LiHTe (Ama2)

LiHTe was built from LiHSe (Ama2; itself a constructed crystal) by replacing Se by Te.

The geometry is from r2SCAN (our DFT code, 500 eV cutoff) under symmetry constraints. Single-point runs followed with RPA@r2SCAN (VASP). Values from the hybrid HSE06 (our DFT code) and PBEsol (VASP) follow a separate relaxation.

Computing times, on virtual CPUs of a shared AMD EPYC server
Method | k-points | One run
r2SCAN (our DFT code) | 4×6×6 | 31 s on 1 CPU
PBEsol (VASP) | 4×6×6 | not given
r2SCAN+D4 (our DFT code) | 4×6×6 | 23 s on 1 CPU
PBE0 (our DFT code) | 3×4×4 | 46 s on 1 CPU
HSE06 (our DFT code) | 3×4×4 | 46 s on 1 CPU
RPA@r2SCAN (VASP) | n/a | not given
One run is the wall time to compute the 6-atom cell from scratch, at fixed geometry with those k-points, plus any analysis of its bands, orbitals and charges, which differs between methods. Semilocal runs correct the energies, forces and stresses of PBE0 (our DFT code) and HSE06 (our DFT code) for a coarse k-mesh, and a single run's time leaves them out. The RPA's time for a cell covers about twenty starts of its program, on the primitive cell and several k-meshes, which count as one run.

Spin-orbit coupling is left out of the properties listed below, though the crystal holds Te. The RPA's numerical error is about 5 meV per atom in a crystal with a clear gap and 15 in one without, or at times three times that, so it doesn't resolve smaller differences. The HSE06 k-mesh is coarse, which can put its gap about 0.05 eV off.

The crystal is orthorhombic (Ama2). Its primitive cell in fractional coordinates:
a, b, c = 6.804, 4.555, 4.555 Å; α, β, γ = 90.89°, 90°, 90°
H 0.25 0.5091 0.3899
H 0.75 0.3899 0.5091
Li 0 0.996 0.996
Li 0.5 0.996 0.996
Te 0.25 0.4984 0.0251
Te 0.75 0.0251 0.4984

Li has 4 Te at 2.84 to 2.85 Å.

Property | r2SCAN | HSE06 | PBEsol | RPA@r2SCAN
Band gap (eV) | 2.49 | 3.02 | 1.92 | n/a
Formation energy (eV/atom) | −0.498 | −0.493 | −0.393 | −0.499
Volume per atom (Å³) | 23.53 | 23.43 | 22.23 | n/a
Mean static permittivity | 5.4 | n/a | 5.9 | n/a
Harmonic-mean hole mass (m_e) | 0.64 | 0.61 | 0.57 | n/a
Mean electronic permittivity | 3.70 | n/a | 4.31 | n/a

In r2SCAN the gap is direct; the valence edge is mainly Te p; the conduction edge is mainly Te p and H s. The cohesive energies that follow leave out zero-point motion and spin-orbit coupling. Auxiliary-field quantum Monte Carlo (AFQMC, in our DFT code with VASP) gives a cohesive energy of 2.64 ± 0.05 eV/atom at the r2SCAN geometry, while PBEsol gives 2.66, r2SCAN gives 2.56, Hartree-Fock gives 1.71 and the RPA on Hartree-Fock's orbitals gives 2.38.

At 0 K, r2SCAN finds no imaginary vibration at the zone centre, though PBEsol finds it unstable against strain.